Relaxed point defects in Mg3Ta4O12F2 (C2/c)

Each is one defect in a periodic cell, named by the atoms that it adds and removes. Nearby atoms may have rearranged, and its site needn't be the most stable one. Unless it was free, the lattice is the bulk crystal's, which may come from another functional.

F in place of one Ta atom (F17Mg24O96Ta31, charge +2, atomic moments summing to 1.7 μB), loosely relaxed in r2SCAN:
168
Lattice="0 -11.4129 0 0.8795 -5.7065 -10.0979 16.5997 2.8532 0.2392" pbc="T T T"
O 6.62 -10.796 -9.978
O 6.635 -5.093 -9.999
O 11.485 -12.084 -9.923
O 11.485 -6.374 -9.926
O 16.017 -12.031 -9.66
O 16.08 -6.303 -9.643
O 16.338 -3.54 -9.534
O 4.29 -14.966 -9.366
O 4.433 -12.079 -9.412
O 16.282 -9.196 -9.407
O 4.483 -6.398 -9.353
O 4.299 -9.256 -9.345
Mg 10.336 -10.552 -9.205
Mg 10.332 -4.841 -9.197
Ta 12.558 -13.267 -9.064
Ta 12.551 -7.555 -9.05
F 8.985 -14.847 -9.023
F 9.001 -9.15 -9.05
O 1.743 -14.42 -8.895
Ta 15.096 -4.693 -8.865
Ta 15.058 -10.42 -8.837
Mg 17.319 -13.4 -8.705
Mg 17.337 -7.612 -8.586
Ta 3.032 -7.492 -8.595
Ta 3.172 -13.118 -8.414
F 9.163 -11.984 -8.416
Ta 5.629 -10.382 -8.388
F 9.187 -6.28 -8.42
Ta 5.607 -4.675 -8.415
Mg 7.837 -13.387 -8.257
Mg 7.885 -7.705 -8.258
O 13.855 -12.136 -8.06
O 13.654 -9.282 -8.071
O 13.841 -6.41 -8.064
O 13.697 -3.552 -8.08
O 1.87 -6.275 -7.872
O 1.894 -11.957 -7.828
O 2.016 -9.118 -7.829
O 11.543 -13.643 -7.467
O 6.404 -12.011 -7.461
O 6.695 -9.209 -7.512
O 11.524 -7.932 -7.467
O 6.474 -6.33 -7.501
O 6.653 -3.504 -7.513
O 11.249 -10.733 -7.396
O 11.273 -5.019 -7.396
O 15.857 -10.801 -7.104
O 15.866 -5.1 -7.132
O 16.087 -7.851 -6.987
O 4.268 -10.689 -6.852
O 4.087 -7.847 -6.866
O 4.289 -5.076 -6.877
O 16.202 -2.164 -6.949
O 4.112 -13.502 -6.844
Mg 10.106 -12.27 -6.678
Mg 10.117 -6.549 -6.677
F 8.774 -13.687 -6.523
Ta 12.315 -9.55 -6.526
F 8.812 -7.985 -6.518
Ta 12.35 -3.839 -6.534
Ta 14.909 -12.428 -6.343
Ta 14.865 -6.693 -6.301
Ta 2.793 -9.618 -6.158
Mg 17.085 -3.868 -6.158
Mg 17.047 -9.392 -6.116
Ta 5.403 -12.417 -5.857
F 8.937 -10.841 -5.883
Ta 5.439 -6.718 -5.939
F 8.931 -5.131 -5.893
F 1.755 -3.462 -5.886
Mg 7.651 -9.397 -5.722
Mg 7.621 -3.707 -5.732
O 13.488 -2.126 -5.551
O 13.611 -10.678 -5.543
O 13.451 -7.82 -5.543
O 13.67 -4.947 -5.535
O 1.594 -10.746 -5.405
O 1.848 -7.978 -5.313
O 1.557 -13.601 -5.199
O 6.498 -7.876 -5
O 6.082 -5.04 -5.049
O 6.483 -2.169 -4.994
O 11.041 -12.081 -4.881
O 6.198 -10.78 -4.935
O 11.304 -9.155 -4.933
O 11.044 -6.355 -4.882
O 11.326 -3.462 -4.949
O 15.678 -6.256 -4.582
O 15.617 -0.533 -4.611
O 15.834 -9.152 -4.474
O 15.977 -3.441 -4.453
O 4.041 -12.12 -4.334
O 3.854 -9.273 -4.319
O 4.107 -6.499 -4.301
Mg 9.891 -4.842 -4.156
Mg 9.883 -10.561 -4.147
O 3.842 -3.483 -4.099
F 8.56 -9.145 -3.971
Ta 12.112 -7.531 -4.007
F 8.562 -3.441 -3.997
Ta 12.126 -1.84 -4.019
Mg 0.343 -10.52 -3.779
Ta 14.629 -10.339 -3.815
Ta 14.72 -4.637 -3.799
Ta 2.787 -7.729 -3.655
O 1.557 -5.91 -3.687
Ta 2.725 -1.913 -3.493
F 8.72 -6.276 -3.368
Ta 5.081 -4.677 -3.39
Mg 16.705 -1.585 -3.422
F 8.71 -0.588 -3.358
Ta 5.217 -10.472 -3.331
Mg 7.402 -7.693 -3.198
Mg 7.409 -2.037 -3.191
O 1.413 -12.139 -2.957
O 13.228 -9.242 -3.011
O 13.418 -6.387 -3.043
O 13.267 -3.553 -3.033
O 13.399 -0.696 -3.023
O 1.641 -9.196 -2.735
O 1.59 -3.461 -2.681
O 6.239 -9.251 -2.474
O 1.453 -6.597 -2.526
O 6.241 -3.58 -2.495
O 11.084 -7.927 -2.419
O 5.955 -6.355 -2.404
O 10.821 -5.024 -2.358
O 11.099 -2.226 -2.433
O 5.974 -0.645 -2.396
O 10.807 -10.729 -2.35
O 15.449 -5.081 -2.058
O 15.448 0.574 -2.109
O 15.672 -7.903 -1.937
O 15.635 -2.204 -1.895
O 3.832 -10.745 -1.816
O 3.622 -7.892 -1.764
O 3.778 -5.014 -1.788
O 3.623 -2.115 -1.726
Mg 9.669 -6.559 -1.631
Mg 9.663 -0.862 -1.624
Ta 11.877 -9.544 -1.488
F 8.338 -7.976 -1.461
Ta 11.895 -3.841 -1.495
F 8.338 -2.289 -1.458
Ta 14.431 -6.729 -1.306
Mg 0.122 -0.959 -1.333
Ta 14.402 -0.986 -1.264
Ta 2.443 -9.675 -1.038
Ta 2.366 -3.898 -0.959
Mg 16.495 -3.741 -0.894
Ta 4.952 -6.699 -0.848
F 8.506 -5.147 -0.839
Ta 4.965 -1.016 -0.774
F 8.496 0.579 -0.835
Mg 7.19 -9.401 -0.669
Mg 7.18 -3.747 -0.701
O 13.012 -7.843 -0.514
O 13.184 -4.971 -0.511
O 13.013 -2.125 -0.5
O 13.188 0.719 -0.516
O 1.209 -10.848 -0.413
O 1.138 -5.089 -0.333
O 1.386 -2.259 -0.202
O 1.229 -8.102 -0.103
O 10.867 -9.173 0.11
O 6.002 -7.886 0.058
O 10.871 -3.462 0.094
O 6.03 -2.214 0.058

F in place of one Ta atom (F17Mg24O96Ta31, charge -2), loosely relaxed in r2SCAN:
168
Lattice="0 -11.4129 0 0.8795 -5.7065 -10.0979 16.5997 2.8532 0.2392" pbc="T T T"
O 6.65 -10.777 -9.992
O 6.65 -5.071 -9.981
O 11.481 -12.088 -9.93
O 11.491 -6.372 -9.936
O 16.065 -12.017 -9.64
O 16.084 -6.301 -9.637
O 16.279 -9.195 -9.489
O 16.333 -3.502 -9.514
O 4.325 -14.961 -9.428
O 4.495 -12.087 -9.394
O 4.479 -6.404 -9.392
O 4.299 -9.245 -9.337
Mg 10.318 -10.553 -9.211
Mg 10.312 -4.842 -9.203
Ta 12.559 -13.268 -9.065
F 9.018 -9.134 -9.063
Ta 12.564 -7.555 -9.064
F 9.014 -14.825 -9.043
Ta 15.098 -10.414 -8.851
Ta 15.123 -4.684 -8.869
Mg 0.841 -16.226 -8.819
Mg 0.82 -10.497 -8.829
Ta 3.075 -7.49 -8.566
Ta 2.93 -13.416 -8.478
F 9.17 -12 -8.423
Ta 5.596 -10.452 -8.423
F 9.206 -6.306 -8.433
Mg 7.827 -7.714 -8.261
Ta 5.521 -4.672 -8.326
Mg 7.79 -13.405 -8.248
O 13.85 -12.15 -8.062
O 13.66 -9.286 -8.081
O 13.837 -6.421 -8.064
O 13.688 -3.564 -8.081
O 1.876 -14.79 -8.03
O 1.797 -12.039 -7.934
O 1.811 -6.372 -7.861
O 2.037 -9.15 -7.831
O 6.692 -9.259 -7.562
O 11.539 -13.642 -7.472
O 11.534 -7.93 -7.478
O 6.518 -6.339 -7.513
O 6.679 -3.506 -7.51
O 6.448 -12.005 -7.438
O 11.251 -10.731 -7.401
O 11.269 -5.021 -7.399
O 15.829 -10.8 -7.097
O 15.853 -5.104 -7.122
O 16.075 -7.876 -7.006
O 4.36 -5.16 -6.95
O 4.134 -13.462 -6.916
O 4.104 -7.9 -6.867
O 16.143 -2.205 -6.914
O 4.262 -10.699 -6.847
Mg 10.082 -12.262 -6.678
Mg 10.09 -6.558 -6.681
F 8.791 -13.689 -6.517
Ta 12.324 -9.547 -6.533
F 8.82 -8.012 -6.537
Ta 12.349 -3.843 -6.531
Ta 14.907 -12.426 -6.33
Ta 14.885 -6.704 -6.311
Mg 17.126 -9.445 -6.154
Ta 2.82 -9.614 -6.141
Mg 17.126 -3.894 -6.122
Ta 5.397 -6.64 -5.967
Ta 5.345 -12.437 -5.903
F 8.934 -10.818 -5.891
F 8.953 -5.104 -5.901
Mg 7.557 -9.4 -5.732
Mg 7.568 -3.702 -5.724
O 13.456 -2.117 -5.557
O 1.6 -10.797 -5.451
O 13.599 -10.669 -5.533
O 13.448 -7.82 -5.549
O 13.648 -4.952 -5.528
O 1.829 -7.987 -5.358
F 1.581 -3.688 -5.442
O 1.513 -13.668 -5.101
O 6.497 -7.833 -5.052
O 6.2 -5.052 -4.951
O 6.461 -2.157 -4.998
O 11.031 -12.072 -4.876
O 6.162 -10.767 -4.934
O 11.304 -9.155 -4.945
O 11.04 -6.357 -4.882
O 11.32 -3.459 -4.947
O 15.671 -6.266 -4.585
O 15.586 -0.563 -4.574
O 15.843 -9.166 -4.494
O 15.918 -3.436 -4.488
O 3.841 -9.245 -4.363
O 4.139 -6.457 -4.352
O 4.005 -12.099 -4.349
Mg 9.852 -10.534 -4.156
Mg 9.87 -4.828 -4.16
O 3.865 -3.457 -4.054
F 8.552 -9.117 -3.989
Ta 12.114 -7.532 -4.006
F 8.577 -3.403 -4
Ta 12.121 -1.833 -4.015
Mg 0.422 -10.544 -3.796
Ta 14.658 -10.347 -3.805
Ta 14.736 -4.645 -3.795
Ta 2.705 -7.605 -3.66
O 1.788 -5.801 -3.683
Mg 16.87 -1.657 -3.504
Ta 5.149 -10.404 -3.35
F 8.724 -6.27 -3.374
Ta 5.119 -4.693 -3.384
Ta 2.764 -1.899 -3.445
F 8.714 -0.577 -3.365
Mg 7.317 -7.649 -3.223
Mg 7.346 -2 -3.202
O 13.222 -9.251 -3.024
O 13.409 -6.417 -3.027
O 13.259 -3.556 -3.036
O 13.389 -0.702 -3.009
O 1.421 -12.113 -2.931
O 1.097 -6.809 -2.864
O 1.658 -9.239 -2.817
O 1.564 -3.383 -2.637
O 6.239 -9.226 -2.495
O 6.262 -3.559 -2.489
O 10.809 -10.725 -2.358
O 11.084 -7.929 -2.421
O 5.944 -6.307 -2.374
O 10.825 -5.025 -2.361
O 11.096 -2.228 -2.43
O 5.958 -0.608 -2.431
O 15.426 0.613 -2.077
O 15.671 -7.91 -1.958
O 15.399 -5.092 -2.035
O 3.647 -7.823 -1.89
O 15.671 -2.182 -1.94
O 3.83 -10.67 -1.813
O 3.782 -4.98 -1.759
O 3.628 -2.08 -1.701
Mg 9.645 -6.562 -1.64
Mg 9.649 -0.854 -1.635
Ta 11.887 -9.547 -1.489
F 8.333 -7.976 -1.485
Ta 11.909 -3.847 -1.499
F 8.349 -2.277 -1.474
Ta 14.47 -6.729 -1.289
Ta 14.456 -0.998 -1.275
Mg 0.205 -0.922 -1.291
Ta 2.35 -9.527 -1.041
Ta 2.39 -3.865 -0.963
F 8.522 -5.119 -0.851
Mg 16.693 -3.776 -0.904
Ta 4.88 -6.7 -0.796
Ta 4.992 -0.912 -0.77
F 8.505 0.599 -0.848
Mg 7.131 -9.395 -0.671
Mg 7.138 -3.729 -0.7
O 13.016 -7.841 -0.51
O 13.166 -4.983 -0.492
O 13.024 -2.124 -0.512
O 13.185 0.734 -0.504
O 1.166 -10.762 -0.386
O 1.13 -5.047 -0.376
O 1.437 -7.924 -0.324
O 1.388 -2.232 -0.171
O 6.019 -7.864 0.044
O 6.053 -2.162 0.024
O 10.87 -9.177 0.105
O 10.879 -3.463 0.088

F in place of one Ta atom (F17Mg24O96Ta31, charge -4), loosely relaxed in r2SCAN:
168
Lattice="0 -11.4129 0 0.8795 -5.7065 -10.0979 16.5997 2.8532 0.2392" pbc="T T T"
O 6.596 -10.812 -9.961
O 11.475 -12.098 -9.923
O 11.503 -6.374 -9.916
O 4.141 -14.812 -9.55
O 16.074 -12.024 -9.617
O 16.081 -6.317 -9.618
O 16.288 -9.192 -9.54
O 4.365 -6.495 -9.452
O 16.3 -3.507 -9.531
O 4.265 -9.275 -9.379
O 4.44 -12.101 -9.348
Mg 10.321 -10.554 -9.204
Mg 10.301 -4.837 -9.186
Ta 12.568 -13.268 -9.056
Ta 12.575 -7.56 -9.052
F 8.976 -14.841 -8.981
F 9.013 -9.157 -9.037
Mg 0.843 -16.233 -8.839
Mg 0.881 -10.539 -8.84
Ta 15.141 -10.397 -8.844
Ta 15.138 -4.699 -8.836
Ta 3.027 -13.359 -8.704
Ta 3.057 -7.538 -8.61
F 9.187 -12 -8.402
Ta 5.554 -10.389 -8.393
F 9.238 -6.331 -8.425
Mg 7.817 -7.705 -8.276
Mg 7.798 -13.375 -8.238
O 13.834 -12.138 -8.056
O 13.68 -9.286 -8.076
O 13.85 -6.438 -8.054
O 13.675 -3.581 -8.078
O 1.791 -12.138 -7.986
F 5.902 -3.956 -8.009
O 1.779 -6.392 -7.943
O 2.019 -14.909 -7.829
O 2.039 -9.197 -7.815
O 11.538 -13.647 -7.469
O 6.441 -11.957 -7.458
O 6.689 -9.252 -7.538
O 11.546 -7.94 -7.465
O 11.263 -10.735 -7.394
O 6.584 -6.476 -7.382
O 11.259 -5.026 -7.385
O 15.864 -10.812 -7.097
O 15.865 -5.105 -7.09
O 6.555 -3.056 -7.109
O 16.102 -7.918 -6.999
O 16.071 -2.212 -7.012
O 4.015 -13.583 -6.854
O 4.247 -10.739 -6.857
O 4.09 -7.904 -6.894
Mg 10.091 -12.256 -6.656
Mg 10.081 -6.574 -6.664
F 8.825 -13.69 -6.468
Ta 12.348 -9.557 -6.528
F 8.829 -8.031 -6.512
O 4.091 -5.167 -6.534
Ta 12.347 -3.85 -6.525
Ta 14.912 -12.425 -6.321
Mg 0.675 -12.348 -6.319
Ta 14.929 -6.732 -6.317
Mg 0.628 -6.605 -6.305
Ta 2.85 -9.578 -6.093
Ta 2.831 -3.9 -6.092
Ta 5.43 -6.626 -6.038
Ta 5.405 -12.545 -5.946
F 8.935 -10.812 -5.875
F 8.968 -5.103 -5.859
Mg 7.511 -9.381 -5.705
Mg 7.582 -3.734 -5.573
O 13.621 -10.684 -5.533
O 13.463 -7.841 -5.549
O 13.616 -4.987 -5.534
O 13.451 -2.125 -5.55
O 1.593 -10.744 -5.434
O 1.513 -5.01 -5.417
O 1.805 -13.671 -5.251
O 1.837 -7.952 -5.328
O 6.169 -10.834 -4.971
O 6.395 -7.861 -4.976
O 11.034 -12.082 -4.858
O 11.316 -9.181 -4.942
O 11.043 -6.387 -4.865
O 6.211 -5.089 -4.883
O 11.318 -3.471 -4.936
O 6.513 -2.121 -4.875
O 15.647 -6.316 -4.57
O 15.628 -0.606 -4.57
O 15.881 -9.21 -4.483
O 15.856 -3.509 -4.482
O 4.034 -12.166 -4.412
O 3.838 -9.31 -4.342
O 3.85 -3.566 -4.297
O 4.029 -6.435 -4.178
Mg 9.841 -10.547 -4.139
Mg 9.89 -4.856 -4.124
F 8.552 -9.119 -3.978
Ta 12.129 -7.568 -4.002
Ta 12.124 -1.847 -4
F 8.602 -3.433 -3.898
Mg 0.426 -10.502 -3.786
Ta 14.703 -10.393 -3.798
Mg 0.39 -4.783 -3.796
Ta 14.686 -4.699 -3.799
Ta 2.598 -7.554 -3.573
Ta 2.647 -1.832 -3.539
Ta 5.163 -10.493 -3.371
F 8.719 -6.304 -3.358
Ta 5.104 -4.76 -3.35
F 8.72 -0.59 -3.326
Mg 7.273 -7.694 -3.21
Mg 7.301 -1.984 -3.088
O 13.239 -9.282 -3.027
O 13.397 -6.436 -3.009
O 13.231 -3.579 -3.028
O 13.395 -0.723 -3.004
O 1.372 -12.072 -2.899
O 1.352 -6.366 -2.926
O 1.575 -9.141 -2.798
O 1.563 -3.457 -2.784
O 6.234 -9.287 -2.5
O 6.242 -3.612 -2.468
O 5.887 -0.67 -2.451
O 10.833 -10.74 -2.353
O 11.091 -7.948 -2.419
O 11.093 -2.238 -2.414
O 5.95 -6.346 -2.335
O 10.822 -5.043 -2.329
O 15.644 -7.912 -1.963
O 15.406 -5.098 -2.05
O 15.64 -2.196 -1.969
O 15.423 0.609 -2.049
O 3.765 -10.724 -1.86
O 3.611 -7.848 -1.818
O 3.789 -5.007 -1.757
O 3.579 -2.172 -1.827
Mg 9.628 -6.584 -1.625
Mg 9.656 -0.856 -1.608
Ta 11.909 -9.563 -1.479
F 8.314 -7.989 -1.46
Ta 11.909 -3.856 -1.477
F 8.344 -2.274 -1.41
Ta 14.48 -6.72 -1.269
Mg 0.164 -6.581 -1.295
Ta 14.474 -1.007 -1.265
Mg 0.192 -0.908 -1.267
Ta 2.381 -3.809 -1.067
Ta 2.39 -9.59 -1.024
Ta 4.871 -6.739 -0.788
F 8.499 -5.128 -0.831
F 8.578 0.642 -0.847
Mg 7.097 -9.426 -0.656
Mg 7.074 -3.743 -0.651
Ta 4.987 -0.818 -0.64
O 13.017 -7.838 -0.506
O 13.177 -4.984 -0.48
O 13.019 -2.132 -0.506
O 13.183 0.722 -0.483
O 1.108 -10.751 -0.377
O 1.142 -5.014 -0.408
O 1.245 -7.924 -0.302
O 1.319 -2.276 -0.229
O 5.925 0.565 -0.036
O 10.875 -9.179 0.107
O 6.022 -7.859 0.074
O 10.877 -3.471 0.108
O 6.006 -2.21 0.053

F in place of one Ta atom (F17Mg24O96Ta31, charge -6), loosely relaxed in r2SCAN:
168
Lattice="0 -11.4129 0 0.8795 -5.7065 -10.0979 16.5997 2.8532 0.2392" pbc="T T T"
O 6.658 -10.773 -9.968
O 6.621 -5.091 -9.984
O 11.493 -12.067 -9.895
O 11.5 -6.347 -9.903
O 16.411 -3.506 -9.682
O 16.078 -12.02 -9.64
O 16.077 -6.217 -9.529
O 4.328 -14.947 -9.421
O 4.514 -12.084 -9.367
O 16.291 -9.221 -9.439
O 4.479 -6.413 -9.361
O 4.312 -9.243 -9.343
Mg 10.333 -10.534 -9.188
Mg 10.309 -4.826 -9.193
F 9.019 -9.125 -9.05
F 9.005 -14.822 -9.041
Ta 12.565 -13.259 -9.015
Ta 12.592 -7.518 -9.028
Mg 0.872 -16.254 -8.916
Mg 0.858 -10.485 -8.772
Ta 15.108 -10.444 -8.815
Ta 15.215 -4.482 -8.727
Ta 3.077 -7.533 -8.573
Ta 2.94 -13.458 -8.452
F 9.177 -11.992 -8.405
Ta 5.578 -10.459 -8.422
F 9.199 -6.31 -8.426
Ta 5.519 -4.679 -8.358
Mg 7.763 -13.392 -8.25
Mg 7.783 -7.703 -8.265
O 13.679 -9.292 -8.057
O 13.529 -3.619 -8.121
O 1.876 -14.837 -8.046
O 13.862 -12.177 -8.019
O 13.835 -6.409 -8.009
O 1.808 -12.07 -7.933
O 1.804 -6.372 -7.947
O 2.08 -9.162 -7.818
O 6.693 -9.262 -7.555
O 11.544 -7.928 -7.46
O 6.523 -6.344 -7.484
O 6.703 -3.528 -7.523
O 11.508 -13.626 -7.438
O 6.469 -11.999 -7.421
O 11.253 -10.724 -7.382
O 11.209 -5.013 -7.363
O 15.71 -2.61 -7.427
O 15.847 -10.907 -7.073
O 15.917 -5.149 -7.055
O 16.079 -7.942 -6.978
O 4.185 -13.478 -6.912
O 4.39 -5.142 -6.93
O 4.278 -10.697 -6.837
O 4.087 -7.856 -6.821
Mg 10.093 -12.257 -6.655
Mg 10.087 -6.57 -6.666
F 8.801 -13.688 -6.518
Ta 12.356 -9.56 -6.507
F 8.831 -8.027 -6.543
Ta 12.319 -3.847 -6.505
Mg 0.59 -12.366 -6.344
Ta 14.925 -6.715 -6.312
Ta 15.101 -1.195 -6.325
Mg 0.764 -6.514 -6.248
Ta 2.815 -9.603 -6.065
Ta 5.346 -12.414 -5.88
F 8.951 -10.817 -5.863
Ta 5.385 -6.611 -5.935
F 8.952 -5.112 -5.866
F 17.025 -1.587 -5.857
Mg 7.541 -9.398 -5.723
Mg 7.564 -3.687 -5.722
O 13.486 -2.132 -5.555
O 13.589 -10.669 -5.514
O 13.446 -7.83 -5.538
O 13.612 -4.967 -5.526
O 1.597 -10.814 -5.449
O 1.697 -8.137 -5.359
O 1.657 -13.586 -5.261
O 6.539 -7.805 -5.055
O 6.497 -2.132 -4.994
O 6.185 -10.753 -4.92
O 11.295 -9.165 -4.933
O 11.032 -6.376 -4.854
O 6.244 -5.028 -4.938
O 11.316 -3.451 -4.914
O 11.052 -12.079 -4.848
O 1.955 -5.779 -4.836
O 15.851 -9.203 -4.484
O 15.624 -6.313 -4.549
O 15.848 -3.478 -4.481
O 15.486 -0.635 -4.454
O 4.024 -12.082 -4.361
O 3.852 -9.239 -4.371
O 4.267 -6.449 -4.227
Mg 9.876 -10.53 -4.126
Mg 9.881 -4.825 -4.129
F 8.57 -9.114 -3.975
Ta 12.119 -7.561 -3.989
O 3.952 -3.438 -4.022
F 8.601 -3.382 -3.993
Ta 12.183 -1.816 -3.988
Mg 0.467 -10.547 -3.795
Ta 14.688 -10.407 -3.8
Ta 2.484 -7.246 -3.766
Mg 0.523 -4.845 -3.809
Ta 14.701 -4.688 -3.785
Ta 2.584 -1.956 -3.753
Ta 5.097 -10.379 -3.368
Ta 5.156 -4.687 -3.366
F 8.744 -6.272 -3.339
F 8.735 -0.57 -3.343
Mg 7.297 -7.645 -3.2
Mg 7.331 -1.975 -3.176
O 13.215 -9.259 -3.009
O 13.385 -6.416 -3.002
O 13.243 -3.555 -3.021
O 1.442 -12.109 -2.907
O 13.343 -0.683 -2.917
O 1.583 -9.099 -2.849
O 1.579 -3.464 -2.736
O 1.285 -6.416 -2.621
O 6.232 -9.227 -2.5
O 6.325 -3.558 -2.468
O 11.095 -7.922 -2.397
O 11.108 -2.218 -2.416
O 5.945 -0.603 -2.431
O 10.824 -10.714 -2.316
O 6.02 -6.286 -2.303
O 10.83 -5.005 -2.319
O 15.673 -7.875 -1.995
O 15.387 -5.079 -2.026
O 15.42 0.651 -2.031
O 3.633 -7.773 -1.879
O 3.819 -10.64 -1.817
O 3.813 -4.985 -1.758
O 15.63 -2.15 -1.843
O 3.611 -2.121 -1.668
Mg 9.662 -6.576 -1.604
Mg 9.676 -0.846 -1.613
F 8.337 -7.987 -1.465
Ta 11.915 -3.816 -1.463
Ta 11.93 -9.549 -1.439
F 8.374 -2.26 -1.448
Ta 14.482 -6.724 -1.284
Mg 0.287 -0.892 -1.322
Ta 14.5 -0.917 -1.177
Ta 2.353 -9.41 -1.142
Mg 0.159 -6.557 -1.112
Ta 2.414 -3.818 -1.035
Ta 4.854 -6.72 -0.814
F 8.542 -5.11 -0.824
Ta 4.912 -0.97 -0.829
F 8.504 0.598 -0.833
Mg 7.076 -9.426 -0.667
Mg 7.119 -3.735 -0.673
O 1.189 -10.672 -0.458
O 13.02 -7.821 -0.48
O 13.17 -4.966 -0.457
O 13.024 -2.094 -0.466
O 13.208 0.815 -0.394
O 1.442 -7.886 -0.276
O 1.139 -4.923 -0.301
O 1.404 -2.209 -0.195
O 6.041 -2.152 0.012
O 10.834 -9.134 0.094
O 6.007 -7.878 0.05
O 10.882 -3.44 0.12

F in place of one Ta atom (F17Mg24O96Ta31, charge +1, atomic moments summing to 0.9 μB), loosely relaxed in r2SCAN:
168
Lattice="0 -11.4129 0 0.8795 -5.7065 -10.0979 16.5997 2.8532 0.2392" pbc="T T T"
O 6.624 -10.801 -9.971
O 6.609 -5.091 -9.993
O 11.483 -12.087 -9.93
O 11.492 -6.371 -9.932
O 16.011 -12.034 -9.66
O 16.078 -6.306 -9.647
O 16.328 -3.538 -9.549
O 4.267 -14.938 -9.386
O 4.424 -12.077 -9.406
O 16.28 -9.192 -9.412
O 4.475 -6.415 -9.407
O 4.312 -9.259 -9.33
Mg 10.328 -10.562 -9.204
Mg 10.326 -4.84 -9.203
Ta 12.556 -13.267 -9.065
Ta 12.55 -7.557 -9.055
F 8.996 -14.843 -9.034
F 9.017 -9.149 -9.042
O 1.724 -14.415 -8.903
Ta 15.099 -4.695 -8.87
Ta 15.063 -10.421 -8.839
Mg 17.335 -13.412 -8.709
Mg 17.359 -7.611 -8.582
Ta 3.056 -7.466 -8.567
Ta 3.175 -13.138 -8.418
F 9.158 -11.999 -8.414
Ta 5.636 -10.388 -8.384
F 9.208 -6.29 -8.426
Mg 7.883 -7.7 -8.251
Ta 5.522 -4.684 -8.327
Mg 7.821 -13.42 -8.245
O 13.852 -12.137 -8.06
O 13.654 -9.286 -8.073
O 13.841 -6.417 -8.068
O 13.698 -3.553 -8.082
O 1.822 -6.3 -7.889
O 1.89 -11.973 -7.836
O 2.02 -9.126 -7.83
O 11.543 -13.64 -7.469
O 6.407 -12.024 -7.459
O 6.717 -9.224 -7.524
O 11.528 -7.932 -7.469
O 6.513 -6.344 -7.503
O 6.648 -3.503 -7.5
O 11.247 -10.736 -7.396
O 11.28 -5.019 -7.403
O 15.855 -10.799 -7.105
O 15.859 -5.102 -7.135
O 16.088 -7.857 -6.99
O 4.343 -5.174 -6.96
O 16.196 -2.164 -6.951
O 4.269 -10.711 -6.854
O 4.077 -7.896 -6.855
O 4.104 -13.509 -6.846
Mg 10.086 -12.266 -6.674
Mg 10.114 -6.545 -6.678
F 8.777 -13.692 -6.51
Ta 12.312 -9.55 -6.528
F 8.822 -7.983 -6.512
Ta 12.349 -3.837 -6.536
Ta 14.91 -12.424 -6.344
Ta 14.87 -6.696 -6.304
Ta 2.811 -9.612 -6.169
Mg 17.093 -3.879 -6.161
Mg 17.073 -9.39 -6.109
Ta 5.407 -6.635 -5.972
Ta 5.405 -12.43 -5.862
F 8.928 -10.822 -5.884
F 8.949 -5.118 -5.899
F 1.752 -3.47 -5.881
Mg 7.618 -9.368 -5.717
Mg 7.596 -3.722 -5.726
O 13.487 -2.122 -5.552
O 13.61 -10.674 -5.542
O 13.452 -7.821 -5.545
O 13.666 -4.946 -5.538
O 1.597 -10.736 -5.411
O 1.838 -7.971 -5.313
O 1.554 -13.613 -5.173
O 6.454 -7.849 -5.034
O 11.327 -3.459 -4.95
O 6.481 -2.17 -4.977
O 11.036 -12.074 -4.881
O 6.195 -10.783 -4.947
O 11.304 -9.155 -4.935
O 11.048 -6.351 -4.884
O 6.168 -5.065 -4.944
O 15.676 -6.257 -4.584
O 15.616 -0.536 -4.611
O 15.835 -9.15 -4.477
O 15.967 -3.442 -4.461
O 4.042 -12.12 -4.344
O 3.848 -9.27 -4.32
O 4.087 -6.472 -4.28
Mg 9.865 -10.548 -4.151
Mg 9.882 -4.839 -4.157
O 3.852 -3.489 -4.097
F 8.547 -9.129 -3.975
Ta 12.109 -7.531 -4.009
F 8.568 -3.432 -3.992
Ta 12.121 -1.837 -4.022
Mg 0.374 -10.524 -3.776
Ta 14.635 -10.338 -3.815
Ta 14.716 -4.642 -3.802
Ta 2.791 -7.722 -3.664
O 1.544 -5.914 -3.69
Ta 2.758 -1.925 -3.477
F 8.721 -6.279 -3.374
Ta 5.108 -4.671 -3.373
Mg 16.724 -1.567 -3.416
F 8.714 -0.587 -3.36
Ta 5.215 -10.467 -3.343
Mg 7.361 -7.674 -3.227
Mg 7.404 -2.034 -3.181
O 1.419 -12.15 -2.968
O 13.231 -9.242 -3.013
O 13.417 -6.392 -3.043
O 13.265 -3.554 -3.036
O 13.399 -0.699 -3.024
O 1.63 -9.177 -2.731
O 1.593 -3.458 -2.665
O 6.226 -9.241 -2.481
O 1.471 -6.585 -2.519
O 6.247 -3.562 -2.463
O 10.807 -10.725 -2.357
O 11.084 -7.927 -2.422
O 5.953 -6.348 -2.389
O 10.818 -5.029 -2.358
O 11.101 -2.225 -2.435
O 5.982 -0.632 -2.411
O 15.446 -5.08 -2.059
O 15.452 0.571 -2.11
O 15.675 -7.906 -1.943
O 15.638 -2.209 -1.902
O 3.82 -10.745 -1.844
O 3.617 -7.888 -1.762
O 3.778 -5.009 -1.76
O 3.637 -2.109 -1.722
Mg 9.648 -6.569 -1.636
Mg 9.661 -0.856 -1.627
Ta 11.876 -9.543 -1.491
F 8.316 -7.981 -1.474
Ta 11.892 -3.843 -1.499
F 8.353 -2.288 -1.453
Ta 14.439 -6.732 -1.308
Mg 0.157 -0.969 -1.329
Ta 14.406 -0.989 -1.267
Ta 2.455 -9.672 -1.041
Ta 2.378 -3.879 -0.938
Mg 16.515 -3.74 -0.889
Ta 4.943 -6.701 -0.839
F 8.505 -5.144 -0.839
Ta 5.002 -0.983 -0.755
F 8.496 0.583 -0.841
Mg 7.151 -9.415 -0.66
Mg 7.175 -3.74 -0.683
O 13.011 -7.842 -0.518
O 13.182 -4.969 -0.513
O 13.015 -2.127 -0.503
O 13.187 0.718 -0.52
O 1.206 -10.84 -0.421
O 1.14 -5.084 -0.33
O 1.397 -2.257 -0.178
O 1.21 -8.1 -0.11
O 10.87 -9.175 0.108
O 5.999 -7.879 0.061
O 10.873 -3.465 0.092
O 6.05 -2.209 0.065
